Relaxed surfaces of KEu2La3 (P-3m1)

Miller indices refer to the conventional cell with roughly a = 3.8 Å, c = 19.7 Å. A slab's termination, or an adsorbate's site, needn't be the most stable one. Unless it was free, the lattice is the bulk crystal's, which may come from another functional.

A (01-13) slab (16 Eu, 8 K and 24 La atoms), relaxed in r2SCAN+rVV10 with the first 18 atoms held:
48
Lattice="3.8585 0 0 0 43.8894 0 0 0 27.53" pbc="T T F"
La 0 16.482 11.877
La 1.929 38.427 11.877
La 1.929 13.262 12.279
La 0 35.207 12.279
La 0 10.042 12.68
La 1.929 31.986 12.68
Eu 1.929 6.838 13.073
Eu 0 28.783 13.073
K 0 3.053 13.765
K 1.929 24.998 13.765
Eu 0 21.212 14.457
Eu 1.929 43.157 14.457
La 1.929 18.009 14.85
La 0 39.954 14.85
La 0 14.788 15.251
La 1.929 36.733 15.251
La 1.929 11.568 15.653
La 0 33.513 15.653
K 0 43.58 6.863
Eu 1.929 40.015 8.498
Eu 0 18.297 8.619
La 1.929 15.085 9.02
La 0 36.909 9.028
La 0 11.905 9.415
La 1.929 33.751 9.421
La 1.929 8.73 9.819
K 0 23.053 9.825
La 0 30.579 9.845
Eu 0 5.528 10.044
Eu 1.929 27.338 10.164
K 1.929 1.442 10.372
Eu 0 41.609 11.39
Eu 1.929 19.663 11.546
Eu 0 8.387 15.984
Eu 1.929 30.331 16.14
K 0 26.608 17.159
Eu 0 0.711 17.366
Eu 1.929 22.522 17.486
K 1.929 4.996 17.702
La 0 19.321 17.711
La 1.929 41.361 17.685
La 1.929 16.145 18.115
La 0 38.189 18.109
La 0 12.966 18.51
La 1.929 35.031 18.502
Eu 1.929 9.754 18.911
Eu 0 31.925 19.032
K 1.929 28.361 20.669

A (01-12) slab (8 Eu, 4 K and 12 La atoms), relaxed in r2SCAN+rVV10 with the first 12 atoms held:
24
Lattice="3.8585 0 0 0 20.6335 0 0 0 25.4026" pbc="T T F"
Eu 0 4.928 10.981
K 1.929 1.082 11.121
La 1.929 8.154 11.054
La 0 11.399 11.121
La 1.929 14.644 11.187
Eu 0 17.87 11.26
Eu 1.929 6.01 14.143
La 0 9.237 14.215
K 0 2.165 14.282
La 1.929 12.481 14.282
La 0 15.726 14.349
Eu 1.929 18.953 14.421
K 0 0.013 7.255
Eu 1.929 4.057 7.884
La 0 7.246 8.047
La 1.929 10.429 8.087
La 0 13.611 8.161
Eu 1.929 16.761 8.153
Eu 0 7.118 17.248
La 1.929 10.269 17.242
La 0 13.451 17.315
La 1.929 16.635 17.356
Eu 0 19.823 17.519
K 1.929 3.235 18.147

A (01-13) slab (8 Eu, 4 K and 12 La atoms, net moment 0.1 μB), relaxed in r2SCAN+rVV10 with the first 10 atoms held:
24
Lattice="3.8585 0 0 -1.9292 21.9447 0 0 0 26.8383" pbc="T T F"
Eu 1.929 19.686 11.484
La 0 16.482 11.877
La 1.929 13.262 12.279
La 0 10.042 12.68
Eu 1.929 6.838 13.073
K 0 3.053 13.765
Eu 0 21.212 14.457
La 1.929 18.009 14.85
La 0 14.788 15.251
La 1.929 11.568 15.653
K 1.929 21.676 6.719
Eu 0 18.174 8.56
La 1.929 15.026 9.027
La 0 11.863 9.42
La 1.929 8.703 9.823
Eu 0 5.494 10.067
K 1.929 1.386 10.317
Eu 0 8.388 15.989
Eu 0 0.671 17.382
K 1.929 4.981 17.699
La 0 19.375 17.693
La 1.929 16.176 18.113
La 0 12.987 18.509
Eu 1.929 9.771 18.916

A (01-11) slab (8 Eu, 4 K and 12 La atoms, net moment 1.4 μB), relaxed in r2SCAN+rVV10 with the first 8 atoms held:
24
Lattice="3.8585 0 0 -1.9292 19.8051 0 0 0 28.3381" pbc="T T F"
La 1.929 7.556 12.177
La 0 10.748 12.76
La 1.929 13.941 13.344
Eu 0 17.114 13.931
K 0 1.128 14.407
Eu 1.929 4.946 14.884
La 0 8.12 15.47
La 1.929 11.312 16.054
K 1.93 13.843 6.747
Eu 1.93 4.223 8.261
La 0 7.292 9.032
La 1.93 10.39 9.582
K 1.929 0.609 10.323
La 0 13.411 10.349
Eu 1.93 16.487 10.607
Eu 0 4.432 11.475
La -0.001 14.49 16.62
Eu 1.929 17.641 17.268
Eu 0 5.553 18.123
K 1.93 1.64 18.434
La 1.929 8.662 18.618
La -0.001 11.734 19.184
La 1.929 14.837 19.732
Eu -0.001 17.863 20.518

A (10-13) slab (8 Eu, 4 K and 12 La atoms, net moment 0.3 μB), relaxed in r2SCAN+rVV10 with the first 9 atoms held:
24
Lattice="3.8585 0 0 1.9292 21.9447 0 0 0 26.9321" pbc="T T F"
Eu 1.929 14.598 11.391
La 1.929 10.885 11.989
La 1.929 7.156 12.578
La 1.929 3.427 13.167
Eu 3.858 21.66 13.765
K 3.858 17.365 14.064
Eu 3.858 13.071 14.363
La 3.858 9.359 14.961
La 3.858 5.63 15.55
K 3.858 20.957 7.113
Eu 1.929 3.289 7.858
Eu 3.858 15.871 8.42
La 3.858 12.245 9.244
La 3.858 8.576 9.757
La 3.858 4.993 10.45
Eu 3.858 1.323 10.622
K 1.929 19.064 10.635
La 3.858 1.953 15.994
Eu 1.929 20.225 16.786
Eu 1.929 11.512 17.328
La 1.929 7.813 17.678
K 1.929 15.772 17.755
La 1.929 4.155 18.296
La 1.929 0.702 18.709

A (21-32) slab (18 Eu, 9 K and 27 La atoms), relaxed in r2SCAN+rVV10 with the first 22 atoms held:
54
Lattice="10.2086 0 0 -2.9167 19.684 0 0 0 28.8901" pbc="T T F"
Eu 7.292 15.275 12.302
La 3.646 6.063 12.384
La 1.458 12.163 12.749
Eu 8.021 2.951 12.83
La 5.833 9.032 13.193
K -0.729 18.874 13.193
La 0 5.901 13.636
Eu 3.646 15.113 13.555
La 8.021 12.001 14.001
Eu 4.375 2.788 14.083
La 2.188 8.87 14.445
K 5.833 18.712 14.445
Eu 0 14.951 14.807
La 6.563 5.739 14.889
Eu 0.729 2.626 15.335
La 4.375 11.838 15.254
La 8.75 8.707 15.698
K 2.188 18.549 15.698
La 2.917 5.576 16.141
Eu 6.563 14.789 16.06
La 0.729 11.676 16.506
Eu 7.292 2.464 16.588
Eu 2.238 3.854 7.904
K 0.723 19.371 8.257
Eu 8.455 3.896 8.901
La 4.494 6.563 9.007
K 6.809 19.33 9.495
La 6.693 9.386 9.704
La 0.769 6.57 10.002
Eu 5.064 3.273 10.47
La -1.421 12.274 10.486
La 2.906 9.464 10.728
Eu 0.886 15.228 10.929
La 7.292 6.231 11.34
K 3.197 18.947 11.447
Eu 1.4 3.159 11.458
La 5.098 12.323 11.516
La -0.727 9.175 12.113
La 5.102 8.566 16.778
La -0.723 5.418 17.375
Eu 2.977 14.582 17.43
K -1.737 18.475 17.442
La 7.291 11.509 17.55
Eu 3.489 2.511 17.964
La 1.471 8.276 18.161
La 5.796 5.467 18.406
Eu -0.689 14.466 18.422
La 3.606 11.172 18.884
La 7.89 8.353 19.188
K 4.855 18.096 19.391
La -0.116 11.175 19.883
Eu 6.131 13.841 19.991
K 0.727 18.058 20.639
Eu 2.138 13.891 20.983

A (02-23) slab (14 Eu, 7 K and 21 La atoms, net moment 0.4 μB), relaxed in r2SCAN+rVV10 with the first 15 atoms held:
42
Lattice="3.8585 0 0 -1.9292 40.3089 0 0 0 26.8051" pbc="T T F"
La 1.929 7.887 11.545
La 0 11.116 11.866
La 1.929 14.345 12.186
Eu 0 17.556 12.512
K 1.929 21.401 12.675
Eu 0 25.246 12.838
La 1.929 28.457 13.163
La 0 31.686 13.484
La 1.929 34.915 13.805
Eu 0 38.126 14.13
K 0 1.662 14.293
Eu 1.929 5.507 14.456
La 0 8.718 14.781
La 1.929 11.947 15.102
La 0 15.176 15.423
K 1.929 39.622 6.991
Eu 1.929 3.949 7.965
La 0 7.193 8.447
K 0 20.65 8.747
La 1.929 10.367 8.766
La 0 13.542 9.088
Eu 1.929 16.695 9.326
Eu 1.929 24.652 9.651
La 0 27.799 10.073
La 1.929 30.949 10.379
K 1.929 0.829 10.627
La 0 34.09 10.651
Eu 1.929 37.28 10.907
Eu 0 4.693 11.169
Eu 1.929 18.365 15.823
Eu 1.929 26.192 16.056
La 0 29.325 16.308
K 0 22.277 16.648
La 1.929 32.453 16.6
La 0 35.594 16.902
Eu 1.929 38.738 17.321
Eu 0 6.332 17.627
La 1.929 9.478 17.868
K 1.929 2.403 18.232
La 0 12.618 18.187
La 1.929 15.759 18.508
Eu 0 18.857 19.022

A (02-23) slab (14 Eu, 7 K and 21 La atoms, net moment 1.4 μB), relaxed in r2SCAN+rVV10 with the first 16 atoms held:
42
Lattice="3.8585 0 0 -1.9292 40.3089 0 0 0 26.6471" pbc="T T F"
La 0 13.514 11.377
Eu 1.929 16.725 11.703
K 0 20.57 11.866
Eu 1.929 24.415 12.029
La 0 27.626 12.354
La 1.929 30.855 12.675
La 0 34.084 12.996
Eu 1.929 37.295 13.321
K 1.929 0.831 13.484
Eu 0 4.676 13.647
La 1.929 7.887 13.972
La 0 11.116 14.293
La 1.929 14.345 14.614
Eu 0 17.556 14.939
K 1.929 21.401 15.102
Eu 0 25.246 15.265
K 1.929 19.758 7.947
La 0 9.508 8.212
La 1.929 12.589 8.256
Eu 0 15.774 8.478
Eu 0 23.768 8.867
La 1.929 26.942 9.275
K 0 0.138 9.569
La 0 30.126 9.561
La 1.929 33.277 9.875
Eu 0 36.439 10.124
Eu 1.929 4.208 10.304
La 0 7.282 10.97
La 1.929 10.361 11.203
La 1.929 28.426 15.467
La 0 31.589 15.721
La 1.929 34.72 16.123
Eu 0 37.875 16.538
Eu 1.929 5.55 16.849
La 0 8.705 17.102
K 0 1.579 17.419
La 1.929 11.861 17.408
La 0 15.027 17.693
Eu 1.929 18.208 18.109
La 0 29.356 18.42
Eu 1.929 26.269 18.474
K 0 22.267 19.008

A (01-11) slab (16 Eu, 8 K and 24 La atoms), relaxed in r2SCAN+rVV10 with the first 18 atoms held:
48
Lattice="3.8585 0 0 0 39.6103 0 0 0 28.8145" pbc="T T F"
La 1.929 7.556 12.177
La 0 27.361 12.177
La 0 10.748 12.76
La 1.929 30.553 12.76
La 1.929 13.941 13.344
La 0 33.746 13.344
Eu 0 17.114 13.931
Eu 1.929 36.919 13.931
K 0 1.128 14.407
K 1.929 20.933 14.407
Eu 1.929 4.946 14.884
Eu 0 24.751 14.884
La 0 8.12 15.47
La 1.929 27.925 15.47
La 1.929 11.312 16.054
La 0 31.117 16.054
La 0 14.504 16.638
La 1.929 34.31 16.638
K 0 33.663 6.751
Eu 1.929 4.174 8.29
Eu 0 24.042 8.261
La 0 7.216 9.048
La 1.929 27.086 9.053
La 1.929 10.315 9.622
La 0 30.196 9.6
La 0 13.409 10.185
K 1.929 0.579 10.345
K 0 20.438 10.361
La 1.929 33.215 10.355
Eu 0 36.293 10.626
Eu 1.929 16.505 10.677
Eu 0 4.407 11.528
Eu 1.929 24.234 11.485
Eu 1.929 17.654 17.288
Eu 0 37.437 17.332
Eu 0 5.555 18.139
Eu 1.929 25.378 18.192
K 1.929 1.622 18.455
K 0 21.482 18.47
La 0 28.457 18.46
La 1.929 8.651 18.629
La 0 11.746 19.192
La 1.929 31.476 19.213
La 1.929 14.845 19.767
La 0 34.586 19.761
Eu 0 17.888 20.527
Eu 1.929 37.631 20.557
K 1.929 28.015 22.067

A (10-12) slab (8 Eu, 4 K and 12 La atoms), relaxed in r2SCAN+rVV10 with the first 8 atoms held:
24
Lattice="3.8585 0 0 0 20.6335 0 0 0 27.3649" pbc="T T F"
La 0 7.07 12.102
K 1.929 17.387 12.102
Eu 1.929 13.18 13.016
La 0 3.464 13.222
La 1.929 9.593 14.143
Eu 0 20.511 14.349
La 1.929 5.988 15.263
K 0 16.304 15.263
Eu 0 2.448 8.054
La 1.929 11.465 8.232
K 0 18.662 8.17
La 1.929 8.057 9.078
Eu 0 14.168 9.801
La 1.929 4.604 10.327
Eu 1.929 0.97 11.055
La 0 10.61 11.088
La 1.929 2.447 16.276
Eu 0 12.087 16.309
La 0 8.453 17.039
Eu 1.929 19.523 17.564
La 0 5 18.286
La 0 1.593 19.132
K 1.929 15.032 19.188
Eu 1.929 10.613 19.31

A (10-14) slab (8 Eu, 4 K and 12 La atoms), relaxed in r2SCAN+rVV10 with the first 6 atoms held:
24
Lattice="3.8585 0 0 0 23.6586 0 0 0 26.5419" pbc="T T F"
Eu 1.929 9.922 13.208
La 1.929 6.164 13.334
La 1.929 2.39 13.45
K 1.929 14.22 13.45
La 1.929 22.275 13.566
Eu 1.929 18.517 13.693
K 1.929 18.623 6.94
La 1.929 6.032 8.239
La 1.929 9.503 8.177
Eu 1.929 22.451 8.236
La 1.929 2.394 8.44
K 0 16.203 10.136
Eu 0 11.686 10.359
La 0 7.969 10.744
La 0 4.263 10.834
Eu 0 20.361 10.832
La 0 0.515 10.929
La 0 4.32 15.88
Eu 0 7.991 15.946
La 0 0.586 16.036
La 0 20.596 16.096
Eu 0 16.773 16.404
K 0 11.945 17.001
Eu 1.929 6.106 18.55

A (12-33) slab (18 Eu, 9 K and 27 La atoms), relaxed in r2SCAN+rVV10 with the first 20 atoms held:
54
Lattice="10.2086 0 0 -0.7292 19.8855 0 0 0 26.5101" pbc="T T F"
Eu 1.458 4.418 11.251
K 9.479 0.722 11.54
Eu 6.563 16.911 11.828
La 4.375 13.858 11.992
La 2.188 10.785 12.159
La 0 7.713 12.327
Eu 8.021 4.659 12.491
K 5.833 0.963 12.779
Eu 2.917 17.152 13.068
La 0.729 14.098 13.232
La 8.75 11.026 13.399
La 6.563 7.953 13.567
Eu 4.375 4.899 13.731
K 2.188 1.203 14.019
Eu 9.479 17.393 14.308
La 7.292 14.339 14.472
La 5.104 11.266 14.639
La 2.917 8.194 14.807
Eu 0.729 5.14 14.971
K 8.75 1.444 15.259
K 6.343 8.503 6.782
Eu 7.683 15.641 8.136
K 7.121 0.039 8.201
La 5.123 12.919 8.592
Eu 8.821 4.223 8.736
La 2.798 10.157 8.75
La 0.775 7.208 8.904
K 2.639 0.631 9.076
Eu 3.784 16.321 9.259
La 1.384 13.419 9.573
Eu 5.011 4.505 9.708
La 9.407 10.445 9.691
La 7.483 7.343 10.135
Eu -0.029 16.668 10.691
La 5.823 10.499 11.036
La 7.946 13.572 10.953
La 3.656 7.531 11.188
Eu 5.804 17.566 15.413
La 3.614 14.521 15.533
La 1.449 11.509 15.689
La 9.519 8.476 15.86
Eu 7.273 5.39 16.099
La -0.078 14.654 16.897
Eu 2.31 17.623 16.987
La 8.043 11.613 17.104
La 5.828 8.651 17.233
Eu 3.48 5.708 17.526
K 5.444 1.505 17.745
La 6.415 14.905 17.841
Eu 8.584 17.883 17.958
La 4.245 12.01 18.052
La 2.095 9.106 18.195
K 0.933 2.094 18.591
Eu 9.814 6.339 18.641

A (12-32) slab (18 Eu, 9 K and 27 La atoms), relaxed in r2SCAN+rVV10 with the first 18 atoms held:
54
Lattice="10.2086 0 0 2.9167 19.684 0 0 0 25.7706" pbc="T T F"
K 9.479 0.486 11.633
Eu 1.458 4.193 11.578
La 3.646 7.251 11.606
La 5.833 10.328 11.633
La 8.021 13.405 11.659
Eu 10.209 16.463 11.688
Eu 8.021 4.355 12.83
K 5.833 0.648 12.885
La 10.209 7.413 12.859
La 2.188 10.49 12.885
La 4.375 13.567 12.912
Eu 6.563 16.625 12.94
K 2.188 0.81 14.138
Eu 4.375 4.517 14.083
La 6.563 7.575 14.111
La 8.75 10.652 14.138
La 10.938 13.729 14.164
Eu 2.917 16.787 14.193
K 4.986 13.438 5.64
Eu 2.271 4.028 7.856
Eu 11.421 15.407 7.868
K 7.191 0.047 8.136
La 4.493 6.918 8.189
La 6.653 9.829 8.178
La 8.831 12.664 8.227
Eu 8.581 4.248 8.873
Eu 7.443 15.958 9.025
La 2.899 10.182 9.107
La 11.011 7.124 9.184
La 5.08 13.078 9.424
K 2.855 0.181 9.46
Eu 5.095 4.041 10.432
La 7.288 7.148 10.529
Eu 3.665 16.274 10.545
La 9.478 10.149 10.585
La 11.614 13.179 10.591
Eu 0.71 4.707 15.226
La 2.97 7.801 15.179
La 5.106 10.831 15.185
La 7.296 13.833 15.242
Eu 9.489 16.939 15.339
K 8.811 1.116 16.31
La 9.504 7.903 16.347
La 3.573 13.857 16.587
Eu 7.141 5.023 16.746
La 11.685 10.799 16.664
Eu 6.003 16.733 16.899
La 5.753 8.317 17.544
K 4.475 1.251 17.635
La 7.93 11.152 17.592
La 10.091 14.062 17.582
Eu 3.161 5.575 17.904
Eu 12.313 16.953 17.915
K 9.597 7.544 20.132

A (21-33) slab (18 Eu, 9 K and 27 La atoms, net moment 1.3 μB), relaxed in r2SCAN+rVV10 with the first 22 atoms held:
54
Lattice="10.2086 0 0 0.7292 19.8855 0 0 0 28.5373" pbc="T T F"
La 5.104 12.013 12.038
La 9.479 8.86 12.284
La 3.646 5.707 12.53
Eu 8.021 2.573 12.779
K 2.917 18.682 12.904
Eu 7.292 14.906 13.029
La 1.458 11.772 13.278
La 5.833 8.619 13.524
La 10.209 5.466 13.77
Eu 4.375 2.332 14.019
K 9.479 18.442 14.144
Eu 3.646 14.665 14.269
La 8.021 11.531 14.518
La 2.188 8.379 14.764
La 6.563 5.226 15.01
Eu 0.729 2.092 15.259
K 5.833 18.201 15.384
Eu 10.209 14.425 15.509
La 4.375 11.291 15.758
La 8.75 8.138 16.004
La 2.917 4.985 16.25
Eu 7.292 1.851 16.499
Eu 2.241 3.755 7.901
K 4.597 19.55 7.89
Eu 8.451 3.736 8.917
La 4.48 6.422 9.165
K 10.64 19.4 9.24
La 6.641 9.229 10.007
La 0.796 6.344 10.147
Eu 4.744 15.259 10.324
Eu 5.049 3.058 10.446
La 2.915 9.204 11.05
La 8.623 12.145 10.957
K 6.921 18.917 11.145
Eu 1.391 2.885 11.414
La 7.294 5.957 11.467
Eu 0.742 15.021 11.712
La 0.743 10.982 16.881
Eu 6.517 14.261 16.921
La 5.095 7.908 17.033
K 2.076 17.843 17.239
La 9.461 4.75 17.466
Eu 3.515 1.789 17.881
La 7.293 10.819 17.931
Eu 2.968 13.704 18.113
La 1.509 7.507 18.448
La 5.805 4.744 18.507
K 8.496 18.128 18.968
Eu 9.526 13.722 19.087
La 3.583 10.286 19.21
La 7.906 7.629 19.451
La 10.213 10.346 20.159
K 4.683 16.88 20.493
Eu 6.223 12.711 20.65

A (10-15) slab (10 Eu, 5 K and 15 La atoms, net moment 0.5 μB), relaxed in r2SCAN+rVV10 with the first 10 atoms held:
30
Lattice="3.8585 0 0 1.9292 25.6948 0 0 0 27.6308" pbc="T T F"
La 1.929 9.588 11.628
La 1.929 13.353 11.918
Eu 1.929 17.102 12.195
K 1.929 21.349 12.897
Eu 1.929 25.596 13.6
La 3.858 3.651 13.877
La 3.858 7.415 14.167
La 3.858 11.18 14.456
Eu 3.858 14.93 14.733
K 3.858 19.176 15.436
K 3.858 0.727 6.889
Eu 3.858 4.425 8.53
La 3.858 7.984 9.069
La 3.858 11.657 9.298
La 3.858 15.329 9.553
Eu 3.858 19.033 9.663
K 3.858 23.672 9.847
Eu 1.929 2.079 10.912
La 1.929 5.849 11.398
Eu 3.858 23.459 16.125
La 1.929 1.545 16.32
La 1.929 5.299 16.572
La 1.929 9.025 16.938
Eu 1.929 12.764 17.229
Eu 1.929 21.501 18.63
K 1.929 16.541 18.722
La 1.929 25.287 18.714
La 3.858 3.269 18.934
La 3.858 6.933 19.214
Eu 3.858 10.675 19.682

A (10-10) slab (8 Eu, 4 K and 12 La atoms), relaxed in r2SCAN+rVV10 with the first 12 atoms held:
24
Lattice="3.8585 0 0 0 19.5212 0 0 0 30.12" pbc="T T F"
La 1.929 6.712 12.275
Eu 1.929 15.838 12.275
K 0 0 13.389
La 0 9.761 13.389
Eu 1.929 3.683 14.503
La 1.929 12.809 14.503
La 0 6.712 15.617
Eu 0 15.838 15.617
K 1.929 0 16.731
La 1.929 9.761 16.731
Eu 0 3.683 17.845
La 0 12.809 17.845
Eu 1.929 3.908 7.908
La 0 6.842 9.14
K 1.929 19.346 9.298
La 1.929 9.833 10.21
Eu 0 3.656 11.13
La 0 12.817 11.28
La 1.929 6.704 18.84
Eu 1.929 15.865 18.99
La 0 9.688 19.91
K 0 0.175 20.822
La 1.929 12.679 20.98
Eu 0 15.613 22.212

A (10-14) slab (8 Eu, 4 K and 12 La atoms), relaxed in r2SCAN+rVV10 with the first 12 atoms held:
24
Lattice="3.8585 0 0 0 23.6586 0 0 0 24.3971" pbc="T T F"
Eu 1.929 9.922 10.577
La 1.929 6.164 10.704
La 1.929 2.39 10.82
K 1.929 14.22 10.82
La 1.929 22.275 10.936
Eu 1.929 18.517 11.063
Eu 0 8.034 13.334
La 0 4.276 13.461
La 0 0.502 13.577
K 0 12.332 13.577
La 0 20.387 13.693
Eu 0 16.629 13.82
K 0 16.268 7.416
Eu 0 11.626 7.866
La 0 7.871 8.154
La 0 4.186 8.284
Eu 0 20.437 8.322
La 0 0.499 8.429
La 1.929 2.394 15.966
Eu 1.929 6.114 16.075
La 1.929 22.364 16.113
La 1.929 18.679 16.246
Eu 1.929 14.925 16.535
K 1.929 10.283 16.982

A (03-32) slab (20 Eu, 10 K and 30 La atoms), relaxed in r2SCAN+rVV10 with the first 24 atoms held:
60
Lattice="3.8585 0 0 0 58.9437 0 0 0 26.4352" pbc="T T F"
Eu 0 4.165 11.14
La 1.929 33.006 11.212
K 0 20.153 11.558
La 1.929 49.625 11.558
La 1.929 7.301 11.903
Eu 0 36.141 11.975
Eu 1.929 23.939 12.247
La 0 52.78 12.319
La 0 10.455 12.664
K 1.929 39.927 12.664
La 0 27.075 13.01
Eu 1.929 55.916 13.082
La 1.929 13.61 13.425
Eu 0 43.713 13.353
K 0 0.758 13.771
La 1.929 30.23 13.771
La 1.929 46.849 14.117
Eu 0 16.746 14.189
Eu 1.929 4.544 14.46
La 0 33.384 14.532
K 1.929 20.532 14.878
La 0 50.004 14.878
La 0 7.679 15.223
Eu 1.929 36.52 15.295
K 1.929 19.353 7.603
Eu 1.929 4.101 7.893
La 0 32.547 8.2
La 0 49.179 8.511
Eu 1.929 35.626 8.632
K 0 39.674 8.69
La 0 7.117 8.785
Eu 0 23.593 9.009
La 1.929 52.222 9
La 1.929 10.212 9.501
K 1.929 0.368 9.725
Eu 0 55.308 9.701
La 1.929 26.776 9.798
Eu 1.929 43.635 9.992
La 0 13.269 10.215
La 0 29.864 10.585
Eu 1.929 16.378 10.913
La 0 46.585 11.007
La 1.929 53.043 15.428
Eu 0 24.307 15.522
La 1.929 10.822 15.85
La 1.929 27.416 16.22
Eu 0 55.993 16.444
La 0 13.909 16.637
K 0 40.318 16.711
Eu 1.929 44.321 16.735
La 0 30.474 16.934
Eu 1.929 17.092 17.426
La 0 47.407 17.436
K 1.929 1.012 17.745
La 1.929 33.568 17.651
Eu 0 5.06 17.803
La 1.929 50.449 17.924
La 1.929 8.139 18.235
Eu 0 36.585 18.542
K 0 21.332 18.833
